Relaxed structures: amorphous Mo61Cu23Al16

A learned potential made each cell by melting and quenching, and DFT then relaxed it at 0 K.

A cell of the glass, with its volume free (Al16Cu22Mo60), relaxed in r2SCAN:
98
Lattice="11.3507 0 0 0 11.3507 0 0 0 11.3507" pbc="T T T"
Cu 0.388 9.037 0.011
Al 1.201 6.655 0.158
Mo 9.365 10.048 0.196
Mo 4.835 0.641 0.35
Al 6.056 5.605 0.502
Cu 0.244 0.132 0.639
Mo 11.348 2.705 0.744
Cu 4.36 9.457 0.794
Mo 7.567 0.987 0.954
Mo 2.564 1.942 1.03
Cu 10.736 5.21 1.046
Al 9.974 7.526 1.191
Mo 3.644 7.045 1.33
Al 6.725 8.088 1.601
Mo 8.958 3.245 1.732
Cu 2.071 9.401 1.664
Cu 4.166 4.375 1.755
Cu 8.217 5.941 1.843
Al 1.687 4.684 2.064
Cu 6.666 4.063 2.17
Al 5.851 10.554 2.301
Mo 9.773 0.787 2.403
Al 5.311 2.118 2.526
Cu 8.087 10.108 2.531
Al 10.888 9.665 2.565
Cu 5.606 6.395 2.887
Mo 3.569 0.174 3.006
Al 1.337 7.261 2.968
Mo 0.912 0.833 3.065
Mo 10.925 3.314 3.365
Cu 8.714 7.991 3.365
Mo 4.03 8.555 3.466
Cu 7.464 1.07 3.654
Cu 3.345 5.793 3.707
Mo 10.185 5.822 3.717
Mo 2.845 2.968 3.757
Al 5.39 4.424 4.184
Mo 1.913 9.55 4.235
Cu 7.49 5.98 4.321
Mo 8.086 3.473 4.409
Mo 6.401 8.551 4.526
Mo 1.002 5.22 4.741
Mo 5.626 11.037 4.791
Mo 10.87 8.061 4.955
Mo 11.1 10.778 5.029
Mo 9.737 1.606 5.138
Mo 8.695 10.315 5.061
Mo 5.023 2.155 5.273
Mo 2.625 0.303 5.403
Mo 0.939 2.425 5.395
Mo 5.072 6.682 5.667
Mo 2.408 6.98 5.948
Mo 3.446 4.177 5.968
Mo 9.792 4.45 6.004
Mo 8.492 7.508 6.088
Al 4.141 9.327 6.109
Mo 7.312 1.518 6.404
Mo 6.752 4.607 6.612
Cu 1.338 9.29 6.682
Mo 6.926 10.029 6.96
Cu 0.507 0.331 7.212
Mo 4.787 0.453 7.179
Al 0.978 4.349 7.181
Mo 11.219 6.798 7.155
Al 10.218 9.293 7.314
Cu 2.492 1.977 7.428
Mo 9.053 0.352 7.814
Mo 6.365 7.545 7.752
Mo 10.633 2.419 7.885
Cu 4.404 5.569 7.928
Mo 5.334 2.988 8.079
Mo 8.741 6 8.177
Mo 3.431 7.942 8.17
Al 2.452 10.722 8.276
Mo 8.25 3.194 8.533
Al 2.87 3.789 8.895
Mo 1.718 6.221 8.906
Cu 0.966 8.78 8.953
Mo 4.954 10.003 9.094
Mo 8.24 9.321 9.169
Mo 6.821 0.72 9.291
Al 6.403 5.212 9.307
Mo 3.911 1.33 9.507
Mo 10.866 10.859 9.526
Mo 10.961 4.319 9.554
Mo 1.095 1.625 9.812
Mo 10.424 7.223 9.839
Mo 5.406 7.781 10.377
Mo 3.746 5.876 10.461
Mo 9.547 1.541 10.633
Mo 7.949 7.252 10.562
Cu 2.713 8.444 10.611
Mo 8.742 4.658 10.719
Mo 6.726 2.851 10.889
Cu 4.303 3.406 10.942
Cu 1.799 4.203 11.011
Mo 2.544 11.051 10.983
Mo 6.832 10.09 11.183

A cell of the glass, with its volume free (Al16Cu24Mo62), relaxed in r2SCAN:
102
Lattice="11.4744 0 0 0 11.4744 0 0 0 11.4744" pbc="T T T"
Cu 5.176 2.368 0.136
Al 9.551 11.105 0.191
Mo 4.986 11.101 0.316
Cu 7.237 3.518 0.382
Mo 11.206 4.764 0.395
Mo 8.757 8.353 0.351
Mo 3.412 9.017 0.407
Mo 2.578 4.401 1.04
Cu 6.02 8.749 0.952
Mo 4.441 6.54 1.236
Mo 7.214 6.195 1.257
Mo 0.45 0.259 1.456
Mo 10.692 6.984 1.51
Mo 3.073 1.736 1.618
Mo 7.591 10.588 1.834
Mo 8.683 1.68 2.018
Al 6.027 1.337 2.063
Cu 1.255 8.616 2.118
Al 4.998 3.824 2.206
Mo 8.902 4.358 2.264
Mo 2.825 10.797 2.316
Mo 0.057 2.795 2.414
Mo 10.157 9.396 2.386
Mo 1.579 6.119 2.581
Al 3.518 8.373 3.07
Cu 6.153 7.913 3.223
Mo 5.323 10.38 3.198
Mo 8.701 7.082 3.251
Mo 10.139 0.167 3.497
Al 2.466 3.542 3.528
Mo 10.959 5.044 3.698
Mo 3.943 5.884 3.719
Mo 6.452 5.42 3.768
Al 1.592 1.037 3.852
Mo 4.347 1.367 4.044
Cu 0.923 9.987 4.005
Mo 6.955 3.056 4.059
Al 11.406 7.623 4.227
Mo 7.289 0.607 4.293
Al 8.092 9.503 4.32
Mo 9.635 2.495 4.642
Cu 2.352 7.782 5.111
Mo 8.819 4.937 5.184
Cu 1.858 5.462 5.234
Cu 4.777 8.236 5.216
Mo 0.599 3.086 5.282
Mo 4.367 3.87 5.313
Cu 10.364 9.621 5.324
Mo 3.19 10.615 5.269
Cu 0.276 0.203 5.662
Al 7.019 7.191 5.693
Cu 9.394 7.499 5.792
Mo 5.963 10.485 5.829
Mo 8.893 0.117 6.215
Mo 2.671 1.793 6.271
Cu 11.22 5.964 6.302
Mo 5.571 1.789 6.562
Mo 6.517 4.501 6.551
Al 1.002 9.168 6.56
Mo 4.307 6.065 6.747
Mo 8.039 2.399 6.788
Cu 10.303 3.833 6.984
Al 3.444 8.544 7.291
Mo 8.2 9.443 7.28
Al 11.148 1.61 7.444
Mo 1.626 4.092 7.387
Mo 3.995 11.059 7.618
Cu 8.751 5.838 7.681
Cu 10.755 10.512 7.692
Cu 10.652 7.975 7.8
Cu 1.539 11.281 7.755
Mo 6.056 8.298 7.892
Mo 1.672 6.716 8.098
Mo 4.13 3.962 8.236
Mo 6.738 11.45 8.275
Cu 2.035 1.879 8.812
Cu 10.918 5.338 8.783
Al 6.391 5.652 8.89
Al 9.001 3.65 8.996
Mo 9.092 0.86 9.151
Mo 6.548 2.894 9.22
Mo 4.692 1.281 9.284
Cu 11.395 3.069 9.347
Al 8.434 7.618 9.288
Mo 1.783 9.151 9.378
Mo 3.836 6.894 9.524
Cu 9.832 9.633 9.633
Mo 4.614 9.589 9.656
Mo 0.062 0.306 9.954
Mo 1.868 4.927 9.999
Mo 10.997 7.306 10.277
Mo 7.298 9.944 10.266
Cu 6.236 7.379 10.528
Cu 3.197 2.817 10.573
Mo 2.464 0.005 10.78
Mo 4.898 4.856 10.917
Mo 8.866 5.403 10.947
Mo 7.233 0.905 11.085
Al 1.009 2.393 11.392
Mo 9.745 2.487 11.364
Mo 1.803 7.005 11.389
Mo 0.241 9.464 11.471

A cell of the glass, with its volume free (Al16Cu22Mo60), relaxed in r2SCAN:
98
Lattice="11.3409 0 0 0 11.3409 0 0 0 11.3409" pbc="T T T"
Mo 1.043 0.065 0.101
Cu 6.153 8.938 0.058
Al 9.087 4.748 0.598
Al 0.304 8.732 0.595
Mo 3.047 9.242 0.598
Mo 8.87 8.978 0.76
Mo 7.445 11.219 0.833
Mo 7.481 6.879 1.087
Mo 4.742 3.092 1.289
Cu 5.086 10.454 1.455
Cu 10.69 6.643 1.631
Mo 2.164 6.923 1.618
Mo 9.086 2.012 1.736
Al 3.267 0.801 1.768
Cu 4.719 5.676 1.832
Mo 10.358 10.871 1.934
Cu 11.083 4.03 1.998
Al 0.753 1.806 2.076
Mo 7.127 4.007 2.233
Cu 4.668 8.118 2.243
Mo 2.57 4.038 2.383
Mo 6.031 1.289 2.584
Mo 1.578 10.176 2.584
Al 8.826 5.912 3.098
Mo 6.809 9.318 3.078
Mo 9.189 8.549 3.345
Cu 6.145 6.663 3.526
Al 0.746 5.54 3.65
Mo 0.389 8.174 3.635
Mo 8.284 11.311 3.613
Al 4.94 4.308 3.713
Mo 3.983 10.403 3.742
Cu 10.421 1.547 3.823
Mo 3.278 6.802 4.022
Mo 3.51 2.122 4.228
Cu 9.967 3.939 4.206
Mo 7.93 2.387 4.323
Cu 0.927 3.067 4.251
Mo 1.438 0.52 4.561
Mo 7.323 4.713 4.903
Mo 5.949 0.154 5.012
Mo 10.523 10.623 5.016
Mo 5.187 8.749 5.193
Mo 2.828 4.506 5.311
Mo 2.04 9.271 5.325
Mo 9.983 6.229 5.425
Mo 7.691 7.171 5.503
Mo 5.648 2.75 5.761
Cu 1.234 6.741 5.771
Mo 8.082 9.581 5.794
Mo 5.116 5.828 5.937
Al 3.582 0.455 6.27
Al 0.312 4.411 6.308
Mo 10.495 1.685 6.404
Mo 10.636 8.509 6.386
Mo 8.003 0.971 6.536
Cu 3.482 7.576 6.691
Mo 1.611 2.154 6.76
Mo 8.923 4.068 6.861
Mo 1.072 10.792 7.212
Mo 3.921 3.422 7.428
Al 6.26 10.345 7.452
Cu 2.333 5.755 7.643
Mo 5.968 7.816 7.62
Cu 3.739 9.828 7.57
Mo 6.67 5.138 7.771
Al 1.49 8.153 7.843
Cu 5.334 1.133 7.854
Mo 9.498 10.717 7.858
Mo 8.738 7.466 7.966
Mo 10.952 6.199 8.269
Cu 6.98 2.769 8.4
Cu 10.989 3.465 8.441
Cu 9.167 1.906 8.869
Mo 2.958 1.033 9.028
Al 4.372 5.689 8.977
Mo 0.315 1.031 9.065
Mo 1.984 3.879 9.171
Mo 10.862 9.132 9.331
Al 7.14 0.494 9.44
Mo 8.854 4.581 9.361
Al 4.008 8.237 9.392
Cu 7.919 9.48 9.643
Mo 2.054 9.978 9.712
Cu 5.003 10.421 9.658
Mo 6.947 6.945 9.846
Mo 4.716 3.063 9.86
Mo 1.7 7.002 10.249
Mo 9.858 7.024 10.445
Al 9.619 0.079 10.641
Mo 0.368 4.938 10.931
Mo 10.627 2.627 11.023
Mo 6.209 4.761 10.976
Cu 5.015 0.897 11.193
Mo 2.314 2.441 11.249
Mo 7.519 2.451 11.165
Al 3.23 4.96 11.305
Cu 4.592 7.024 11.288

A cell of the glass, with its volume free (Al16Cu24Mo62), relaxed in r2SCAN:
102
Lattice="11.4898 0 0 0 11.4898 0 0 0 11.4898" pbc="T T T"
Mo 9.85 0.233 0.135
Al 5.926 3.239 0.106
Mo 3.489 7.974 0.169
Mo 0.304 5.09 0.291
Al 3.264 2.108 0.393
Mo 10.413 2.786 0.449
Mo 8.242 4.632 0.443
Mo 5.366 5.894 0.511
Cu 9.781 6.773 0.664
Mo 4.034 10.881 0.691
Mo 1.036 0.473 0.908
Mo 0.931 7.541 0.947
Mo 8.277 9.099 0.916
Mo 8.097 1.987 1.645
Mo 7.436 6.669 1.766
Al 10.934 9.773 1.816
Mo 5.348 1.429 1.898
Mo 1.193 3.318 1.925
Al 3.99 3.987 1.974
Mo 4.99 8.409 2.087
Al 6.503 10.624 2.163
Mo 2.387 9.592 2.294
Mo 9.637 4.376 2.513
Mo 2.873 6.452 2.454
Cu 8.842 11.071 2.588
Mo 6.661 3.821 2.699
Al 10.639 1.572 2.809
Al 0.362 5.746 2.94
Mo 2.76 1.118 2.953
Al 9.704 7.477 3.048
Mo 5.176 5.922 3.526
Mo 7.033 8.486 3.628
Cu 0.398 11.052 3.58
Mo 0.811 8.315 3.697
Mo 4.604 11.017 3.857
Al 7 1.159 4.089
Mo 4.647 2.616 4.238
Mo 2.483 3.94 4.239
Mo 7.69 5.803 4.271
Cu 9.859 9.619 4.297
Al 3.718 8.238 4.499
Mo 11.27 3.675 4.581
Cu 9.46 0.496 4.749
Mo 8.788 3.259 4.917
Cu 2.326 10.377 4.862
Cu 0.619 1.401 5.09
Cu 1.363 6.22 5.134
Mo 10.186 5.824 5.191
Mo 6.833 10.125 5.536
Al 2.868 1.152 5.729
Mo 6.394 3.701 5.725
Mo 3.75 5.555 5.677
Mo 8.399 7.872 5.699
Cu 5.802 7.343 5.763
Cu 10.939 8.144 5.948
Cu 5.34 0.865 6.078
Cu 1.857 8.449 6.302
Cu 7.696 1.065 6.427
Mo 0.056 10.633 6.352
Cu 4.307 9.984 6.513
Mo 1.611 3.774 6.746
Al 10.14 1.43 6.843
Mo 4.088 3.278 6.875
Mo 7.902 5.476 6.989
Mo 9.048 10.188 7
Mo 10.455 4.165 7.184
Al 3.89 7.689 7.468
Cu 5.498 5.507 7.606
Mo 0.712 6.431 7.636
Mo 1.098 1.516 7.883
Mo 8.249 3.135 7.917
Al 2.135 10.295 7.93
Cu 3.846 0.657 7.956
Mo 9.428 7.159 7.967
Mo 6.752 8.314 8.111
Cu 5.992 2.053 8.182
Cu 3.177 5.305 8.338
Mo 6.229 10.777 8.331
Mo 11.365 8.887 8.364
Mo 8.376 0.58 8.925
Cu 3.014 2.769 9.225
Mo 0.873 4.45 9.213
Mo 11.053 11.192 9.201
Mo 10.474 2.188 9.423
Mo 4.179 9.636 9.432
Cu 4.879 4.029 9.593
Mo 9.59 4.769 9.619
Cu 6.992 4.898 9.627
Mo 8.614 9.59 9.586
Mo 4.951 6.86 9.709
Mo 2.136 7.251 9.673
Mo 2.434 0.354 10.089
Al 11.045 6.927 10.077
Mo 5.092 0.954 10.286
Al 7.86 7.047 10.432
Cu 8.031 2.522 10.496
Cu 1.214 2.585 10.812
Mo 1.457 9.761 10.911
Mo 6.098 9.101 11.044
Cu 10.532 9.033 11.067
Mo 2.82 5.08 11.181
Mo 7.171 0.069 11.343

A cell of the glass, with its volume free (Al16Cu22Mo60), relaxed in r2SCAN:
98
Lattice="11.3271 0 0 0 11.3271 0 0 0 11.3271" pbc="T T T"
Mo 9.448 0.79 0.129
Cu 8.771 6.324 0.141
Mo 6.295 5.448 0.365
Cu 1.939 5.958 0.4
Mo 11.209 10.002 0.494
Al 8.684 3.994 0.772
Mo 6.7 7.928 0.827
Cu 0.99 1.004 0.886
Cu 10.727 2.888 1.068
Al 3.82 4.599 1.091
Mo 3.537 1.819 1.222
Mo 4.662 10.288 1.19
Cu 6.121 0.935 1.535
Mo 4.171 7.686 1.725
Cu 1.521 3.82 1.861
Al 9.592 8.048 2.023
Mo 1.128 8.102 2.023
Mo 8.296 10.329 1.967
Mo 10.789 5.563 2.107
Mo 5.992 3.405 2.171
Mo 2.308 10.514 2.162
Mo 10.332 0.615 2.519
Mo 8.204 2.053 2.591
Mo 8.181 5.848 2.669
Al 2.305 5.967 2.815
Al 1.465 1.805 3.229
Mo 5.395 5.617 3.202
Cu 6.868 8.452 3.24
Mo 10.181 3.411 3.517
Mo 4.083 0.989 3.605
Mo 11.218 9.751 3.602
Al 4.673 9.733 3.723
Al 6.659 0.169 3.841
Mo 3.508 3.727 3.811
Cu 2.675 8.435 4.062
Al 7.485 4.186 4.466
Mo 0.951 4.416 4.513
Mo 0.403 7.166 4.548
Cu 8.959 10.723 4.503
Cu 4.978 7.659 4.794
Mo 9.321 8.099 4.761
Al 7.152 6.724 4.926
Mo 2.056 10.864 4.874
Mo 5.48 2.697 5.022
Al 11.011 0.877 5.14
Mo 8.458 1.9 5.19
Mo 9.698 5.406 5.252
Mo 2.998 6.167 5.288
Cu 1.683 2.159 5.722
Mo 7.017 9.337 5.717
Mo 5.391 5.185 6.098
Cu 10.657 3.171 6.197
Mo 4.05 9.667 6.275
Al 3.716 1.154 6.409
Mo 10.913 9.789 6.422
Mo 6.307 0.63 6.483
Mo 1.796 8.264 6.587
Cu 8.693 11.176 6.835
Mo 3.373 3.853 6.928
Mo 1.18 5.333 6.911
Mo 7.969 3.295 7.144
Al 10.678 7.204 7.095
Mo 7.983 6.15 7.257
Mo 5.693 7.789 7.355
Cu 10.553 1.177 7.528
Mo 1.58 11.117 7.496
Cu 3.499 6.401 7.776
Mo 8.661 8.683 7.812
Cu 10.165 4.754 7.971
Mo 5.443 2.609 8.115
Mo 0.979 3.002 8.304
Mo 6.701 10.15 8.392
Cu 4.328 11.23 8.381
Mo 3.215 8.924 8.623
Mo 5.586 5.083 8.706
Cu 7.652 1.299 8.88
Mo 0.311 9.192 9.101
Al 9.475 10.926 9.071
Mo 1.331 6.757 9.168
Mo 3.029 1.921 9.322
Cu 9.632 6.739 9.255
Mo 7.95 4.415 9.441
Mo 2.71 4.547 9.515
Al 7.124 7.223 9.622
Mo 9.922 2.696 9.672
Al 0.432 0.734 9.79
Mo 5.127 9.163 10.27
Mo 4.283 6.637 10.371
Al 5.159 0.861 10.485
Mo 11.004 4.897 10.599
Mo 2.669 10.941 10.554
Cu 4.992 3.332 10.705
Mo 8.971 8.977 10.743
Cu 1.342 2.939 10.953
Mo 7.266 10.742 10.976
Cu 7.224 2.324 11.075
Mo 11.117 7.387 11.225
Mo 2.403 8.542 11.152

A cell of the glass, with its volume free (Al16Cu24Mo62), relaxed in r2SCAN:
102
Lattice="11.4962 0 0 0 11.4962 0 0 0 11.4962" pbc="T T T"
Al 7.304 3.268 0.093
Al 9.609 1.457 0.25
Cu 4.468 0.519 0.366
Mo 5.677 7.184 0.359
Mo 0.802 8.467 0.37
Cu 6.842 0.958 0.475
Mo 0.27 3.213 0.546
Mo 2.929 10.028 0.499
Al 10.691 5.693 0.578
Mo 10.397 10.366 0.798
Al 5.724 10.003 1.047
Al 3.671 5.452 1.311
Mo 8.093 8.738 1.279
Mo 4.898 2.991 1.375
Cu 9.201 3.724 1.579
Cu 1.378 6.145 1.586
Cu 3.451 7.844 1.772
Cu 2.516 0.88 1.903
Mo 6.468 4.889 1.914
Mo 1.988 3.433 2.228
Mo 8.574 6.383 2.18
Mo 11.231 1.433 2.395
Al 1.018 10.408 2.354
Al 8.378 11.492 2.422
Cu 7.381 2.356 2.543
Mo 10.898 7.753 2.488
Al 5.407 0.821 2.704
Mo 5.972 7.837 2.791
Mo 11.054 4.644 3.109
Mo 3.617 10.238 3.144
Cu 4.389 4.663 3.503
Cu 10.41 10.583 3.534
Mo 1.902 8.274 3.745
Cu 8.718 8.607 3.682
Cu 2.179 5.438 3.768
Mo 6.332 10.108 3.798
Mo 3.438 2.272 4.021
Al 8.383 4.062 4.004
Cu 4.048 6.899 4.045
Cu 6.572 5.723 4.279
Mo 1.237 0.729 4.436
Mo 9.813 1.621 4.593
Cu 9.259 6.381 4.694
Mo 7.153 1.017 4.844
Mo 5.804 3.137 4.842
Mo 0.856 3.217 4.907
Mo 11.144 8.477 5.01
Mo 0.262 5.987 5.137
Mo 4.304 0.291 5.191
Al 7.037 7.86 5.239
Al 4.455 8.891 5.448
Mo 8.556 10.397 5.373
Cu 10.034 4.16 5.783
Mo 1.993 9.977 5.903
Mo 3.249 4.033 6.041
Mo 2.217 7.015 6.102
Mo 5.036 6.319 6.346
Mo 10.847 10.972 6.28
Cu 9.038 8.075 6.543
Cu 6.229 10.695 6.465
Mo 7.944 2.857 6.635
Mo 7.648 5.506 6.692
Mo 2.25 1.567 6.8
Mo 11.029 1.93 6.972
Mo 5.332 1.59 7.316
Cu 10.409 6.233 7.287
Mo 8.33 0.434 7.36
Mo 0.31 8.699 7.457
Mo 5.432 4.09 7.575
Mo 0.83 4.393 7.553
Mo 3.889 10.613 7.591
Mo 6.381 8.568 7.689
Mo 3.487 8.116 7.967
Cu 9.78 3.828 8.21
Cu 1.018 11.339 8.3
Mo 3.194 5.634 8.407
Cu 9.086 9.6 8.404
Mo 3.141 3.131 8.747
Al 8.529 7.009 8.71
Mo 5.722 6.614 9.095
Al 6.215 11.173 9.083
Al 10.316 0.461 9.212
Mo 7.388 4.401 9.181
Mo 0.796 7.086 9.26
Mo 7.934 1.839 9.391
Mo 0.737 2.38 9.446
Mo 3.292 0.54 9.553
Al 1.98 9.561 9.603
Cu 10.327 5.605 9.678
Cu 11.086 9.747 9.779
Mo 5.379 2.188 10.034
Mo 4.619 9.318 10.126
Mo 7.207 8.722 10.244
Mo 1.675 4.973 10.495
Cu 9.597 3.586 10.621
Mo 5.02 4.655 10.67
Mo 3.174 7.21 10.696
Mo 8.403 10.825 10.803
Mo 9.759 7.962 11.001
Mo 0.905 0.147 11.201
Al 2.798 2.499 11.327
Mo 7.907 5.913 11.251
